Relaxed structures: P4/mmm Ba2Nb5O9(001) on P63/mmc PdTe(10-10)

4 cells of Ba2Nb5O9(001) on 3 of PdTe(10-10), with [100] along [1-210]; the film is strained by +2.7% and +0.1% in the plane and −0.7% along its normal. The learned potential PET-MAD placed the film on the substrate, for up to three pairs of terminations. DFT then relaxed up to 6 Å on each side of the interface, with the rest of the substrate held and the rest of the film rigid, and the same atoms of each slab alone.

The interface (8 Ba, 20 Nb, 36 O, 24 Pd and 24 Te atoms), relaxed in r2SCAN+rVV10:
112
Lattice="4.1701 0 0 0 17.1253 0 0 0 40.32" pbc="T T F"
Te 0.007 1.414 7.192
Te 0.007 7.123 7.192
Te 0.007 12.831 7.192
Pd 2.09 0.009 8.397
Pd 2.092 2.82 8.392
Pd 2.09 5.717 8.397
Pd 2.092 8.528 8.392
Pd 2.09 11.426 8.397
Pd 2.092 14.237 8.392
Te 0.005 4.269 9.411
Te 0.005 9.978 9.411
Te 0.005 15.686 9.411
Te 2.086 1.422 10.789
Te 2.086 7.13 10.789
Te 2.086 12.839 10.789
Pd 4.169 2.861 11.92
Pd 0 5.695 11.917
Pd 4.169 8.569 11.92
Pd 0 11.403 11.917
Pd 4.169 14.278 11.92
Pd 0 17.112 11.917
Te 2.085 4.281 13.115
Te 2.085 9.99 13.115
Te 2.085 15.698 13.115
Te 0 1.427 14.319
Te 0 7.136 14.319
Te 0 12.844 14.319
Pd 2.078 2.841 15.518
Pd 2.079 5.717 15.519
Pd 2.09 8.571 15.538
Pd 2.09 11.433 15.534
Pd 2.088 14.26 15.543
Pd 2.087 17.117 15.537
Te 4.166 4.275 16.622
Te 0.007 10.033 16.64
Te 0.003 15.665 16.655
Te 2.055 1.417 17.971
Te 2.072 7.121 17.969
Te 2.125 12.866 18.058
Pd 4.143 0.016 19.039
Pd 4.166 8.541 19.001
Pd 4.121 2.829 19.063
Pd 4.134 5.713 19.064
Pd 0.052 11.426 19.147
Pd 0.039 14.28 19.192
Te 2.026 4.257 20.177
Te 2.135 9.917 20.214
Te 2.102 15.792 20.299
Ba 3.901 12.961 22.608
Ba 4.058 0.348 22.782
Ba 4.041 4.553 22.899
Ba 4.156 8.697 22.862
O 1.917 2.087 23.08
O 1.835 6.508 23.071
O 1.65 10.934 23.155
O 1.753 14.578 23.184
Nb 1.908 2.384 24.929
Nb 1.934 6.615 24.944
O 1.901 8.638 24.942
Nb 1.947 15.122 24.946
O 1.877 17.07 24.869
O 3.995 2.316 24.954
O 1.921 4.372 24.952
O 3.968 6.575 24.972
O 3.894 10.774 25.034
Nb 1.956 10.901 24.993
O 3.903 15.064 24.997
O 1.918 12.819 25.206
O 1.889 2.159 26.911
O 1.863 6.475 26.939
O 1.817 15.043 26.941
Ba 3.976 0.103 26.994
Ba 3.971 4.405 27.022
Ba 3.97 8.672 27.019
O 1.791 10.669 26.977
Ba 3.987 12.95 27.039
O 1.863 0.061 28.93
O 3.947 2.202 28.923
O 1.863 4.343 28.93
O 3.947 6.483 28.923
O 1.863 8.624 28.93
O 3.947 10.764 28.923
O 1.863 12.905 28.93
O 3.947 15.046 28.923
Nb 1.864 2.204 29.052
Nb 1.864 6.485 29.052
Nb 1.864 10.766 29.052
Nb 1.864 15.048 29.052
O 3.949 0.06 30.99
O 3.949 4.342 30.99
O 3.949 8.623 30.99
O 3.949 12.905 30.99
Nb 1.865 0.052 31.09
Nb 3.95 2.202 31.081
Nb 1.865 4.333 31.09
Nb 3.95 6.483 31.081
Nb 1.865 8.615 31.09
Nb 3.95 10.764 31.081
Nb 1.865 12.896 31.09
Nb 3.95 15.046 31.081
Nb 1.868 2.212 33.008
Nb 1.868 6.493 33.008
Nb 1.868 10.774 33.008
Nb 1.868 15.056 33.008
O 1.862 0.061 33.123
O 3.948 2.201 33.134
O 1.862 4.342 33.123
O 3.948 6.482 33.134
O 1.862 8.624 33.123
O 3.948 10.764 33.134
O 1.862 12.905 33.123
O 3.948 15.045 33.134

The strained slab of P4/mmm Ba2Nb5O9(001) alone (8 Ba, 20 Nb and 36 O atoms), relaxed in r2SCAN+rVV10:
64
Lattice="4.1701 0 0 0 17.1253 0 0 0 24" pbc="T T F"
O 1.864 2.199 6.956
O 1.864 6.481 6.956
O 1.864 10.762 6.956
O 1.864 15.043 6.956
Ba 3.953 0.059 7.087
Ba 3.953 4.34 7.087
Ba 3.953 8.621 7.087
Ba 3.953 12.903 7.087
O 1.866 0.059 8.876
Nb 1.866 2.199 8.892
O 3.95 2.199 8.883
O 1.866 4.34 8.876
Nb 1.866 6.481 8.892
O 3.95 6.48 8.883
O 1.866 8.621 8.876
Nb 1.866 10.762 8.892
O 3.95 10.762 8.883
O 1.866 12.903 8.876
Nb 1.866 15.043 8.892
O 3.95 15.043 8.883
O 1.865 2.201 10.857
O 1.865 6.483 10.857
O 1.865 10.764 10.857
O 1.865 15.045 10.857
Ba 3.951 0.058 11.034
Ba 3.951 4.34 11.034
Ba 3.951 8.621 11.034
Ba 3.951 12.902 11.034
O 1.865 0.058 12.865
O 3.95 2.198 12.858
O 1.865 4.339 12.865
O 3.95 6.48 12.858
O 1.865 8.621 12.865
O 3.95 10.761 12.858
O 1.865 12.902 12.865
O 3.95 15.042 12.858
Nb 1.866 2.2 12.986
Nb 1.866 6.482 12.986
Nb 1.866 10.763 12.986
Nb 1.866 15.044 12.986
O 3.952 0.057 14.925
O 3.952 4.338 14.925
O 3.952 8.62 14.925
O 3.952 12.901 14.925
Nb 1.868 0.049 15.025
Nb 3.952 2.199 15.016
Nb 1.868 4.33 15.025
Nb 3.952 6.48 15.016
Nb 1.868 8.611 15.025
Nb 3.952 10.761 15.016
Nb 1.868 12.893 15.025
Nb 3.952 15.042 15.016
Nb 1.871 2.208 16.943
Nb 1.871 6.49 16.943
Nb 1.871 10.771 16.943
Nb 1.871 15.052 16.943
O 1.865 0.058 17.058
O 3.951 2.198 17.069
O 1.865 4.339 17.058
O 3.951 6.479 17.069
O 1.865 8.62 17.058
O 3.951 10.76 17.069
O 1.865 12.902 17.058
O 3.951 15.042 17.069

The interface (8 Ba, 20 Nb, 36 O, 24 Pd and 24 Te atoms), relaxed in r2SCAN+rVV10:
112
Lattice="4.1701 0 0 0 17.1253 0 0 0 40.32" pbc="T T F"
Te 0.007 1.414 7.192
Te 0.007 7.123 7.192
Te 0.007 12.831 7.192
Pd 2.09 0.009 8.397
Pd 2.092 2.82 8.392
Pd 2.09 5.717 8.397
Pd 2.092 8.528 8.392
Pd 2.09 11.426 8.397
Pd 2.092 14.237 8.392
Te 0.005 4.269 9.411
Te 0.005 9.978 9.411
Te 0.005 15.686 9.411
Te 2.086 1.422 10.789
Te 2.086 7.13 10.789
Te 2.086 12.839 10.789
Pd 4.169 2.861 11.92
Pd 0 5.695 11.917
Pd 4.169 8.569 11.92
Pd 0 11.403 11.917
Pd 4.169 14.278 11.92
Pd 0 17.112 11.917
Te 2.085 4.281 13.115
Te 2.085 9.99 13.115
Te 2.085 15.698 13.115
Te 0 1.427 14.319
Te 0 7.136 14.319
Te 0 12.844 14.319
Pd 2.085 5.689 15.541
Pd 2.085 8.549 15.503
Pd 2.085 11.437 15.503
Pd 2.085 14.298 15.542
Pd 2.085 0.026 15.55
Pd 2.085 2.835 15.554
Te 4.17 9.995 16.609
Te 0 4.216 16.68
Te 0 15.776 16.679
Te 2.084 7.166 17.94
Te 2.084 12.831 17.941
Te 2.085 1.437 18.152
Pd 4.169 5.779 18.985
Pd 4.168 8.589 19.032
Pd 4.169 11.41 19.03
Pd 4.169 14.22 18.987
Pd 0 2.925 19.189
Pd 0.001 17.076 19.186
Te 2.083 10.001 20.196
Te 2.084 15.453 20.249
Te 2.084 4.551 20.25
O 4.165 1.447 23.029
Nb 2.081 5.69 22.993
O 4.166 5.685 22.998
O 2.081 7.832 23.012
Nb 2.081 10.01 23.002
O 4.166 10.009 23.015
O 2.081 12.186 23.012
Nb 2.081 14.328 22.994
O 4.166 14.334 22.999
Nb 2.08 1.447 23.092
O 2.08 3.539 23.076
O 2.08 16.48 23.075
Nb 4.167 5.722 25.033
Nb 2.081 7.861 25.026
Nb 4.168 10.007 25.04
Nb 2.081 12.155 25.026
Nb 4.166 14.293 25.033
Nb 4.165 1.445 25.06
Nb 2.081 3.585 25.075
O 4.166 3.586 25.137
O 4.166 7.864 25.097
O 4.166 12.152 25.097
Nb 2.081 16.424 25.075
O 4.166 16.429 25.137
Nb 2.08 5.739 27.048
Nb 2.08 10.007 27.034
Nb 2.08 14.276 27.048
Nb 2.08 1.444 27.064
O 4.165 1.445 27.2
O 2.081 3.597 27.215
O 4.165 5.737 27.178
O 2.081 7.87 27.184
O 4.165 10.008 27.179
O 2.081 12.144 27.184
O 4.165 14.278 27.179
O 2.081 16.418 27.215
Ba 4.168 3.587 29.035
Ba 4.168 7.868 29.035
Ba 4.168 12.149 29.035
Ba 4.168 16.431 29.035
O 2.078 1.441 29.187
O 2.078 5.723 29.187
O 2.078 10.004 29.187
O 2.078 14.285 29.187
Nb 2.081 1.444 31.153
O 4.165 1.445 31.161
O 2.084 3.582 31.168
Nb 2.081 5.726 31.153
O 4.165 5.726 31.161
O 2.084 7.863 31.168
Nb 2.081 10.007 31.153
O 4.165 10.007 31.161
O 2.084 12.145 31.168
Nb 2.081 14.288 31.153
O 4.165 14.289 31.161
O 2.084 16.426 31.168
Ba 0.004 3.585 32.945
Ba 0.004 7.866 32.945
Ba 0.004 12.148 32.945
Ba 0.004 16.429 32.945
O 2.073 1.437 33.11
O 2.073 5.718 33.11
O 2.073 9.999 33.11
O 2.073 14.28 33.11

The strained slab of P4/mmm Ba2Nb5O9(001) alone (8 Ba, 20 Nb and 36 O atoms), relaxed in r2SCAN+rVV10:
64
Lattice="4.1701 0 0 0 17.1253 0 0 0 24" pbc="T T F"
O 4.164 1.45 6.962
O 2.077 3.59 6.974
O 4.164 5.732 6.962
O 2.079 7.872 6.974
O 4.164 10.013 6.962
O 2.078 12.153 6.974
O 4.164 14.294 6.962
O 2.077 16.434 6.974
Nb 2.079 1.449 7.07
Nb 2.078 5.731 7.07
Nb 2.078 10.012 7.07
Nb 2.079 14.294 7.07
Nb 4.165 1.45 9.005
Nb 2.078 3.583 9.006
Nb 4.165 5.731 9.005
Nb 2.078 7.864 9.006
Nb 4.165 10.012 9.005
Nb 2.078 12.145 9.006
Nb 4.164 14.294 9.005
Nb 2.078 16.426 9.006
O 4.163 3.59 9.081
O 4.163 7.872 9.081
O 4.163 12.153 9.081
O 4.163 16.434 9.081
Nb 2.078 1.45 11.011
Nb 2.078 5.731 11.011
Nb 2.078 10.012 11.011
Nb 2.078 14.294 11.011
O 4.163 1.449 11.143
O 4.163 5.73 11.143
O 4.163 10.012 11.143
O 4.163 14.293 11.143
O 2.079 3.59 11.153
O 2.079 7.872 11.153
O 2.079 12.153 11.153
O 2.079 16.434 11.153
Ba 4.165 3.593 12.989
Ba 4.165 7.874 12.989
Ba 4.165 12.155 12.989
Ba 4.165 16.437 12.989
O 2.075 1.447 13.141
O 2.075 5.728 13.141
O 2.075 10.01 13.141
O 2.075 14.291 13.141
Nb 2.079 1.45 15.106
O 4.162 1.451 15.115
O 2.081 3.588 15.122
Nb 2.079 5.732 15.106
O 4.162 5.732 15.115
O 2.081 7.869 15.122
Nb 2.079 10.013 15.106
O 4.162 10.013 15.115
O 2.081 12.15 15.122
Nb 2.079 14.294 15.106
O 4.162 14.295 15.115
O 2.081 16.432 15.122
Ba 0.002 3.591 16.899
Ba 0.002 7.872 16.899
Ba 0.002 12.154 16.899
Ba 0.002 16.435 16.899
O 2.07 1.442 17.064
O 2.07 5.724 17.064
O 2.07 10.005 17.064
O 2.07 14.286 17.064
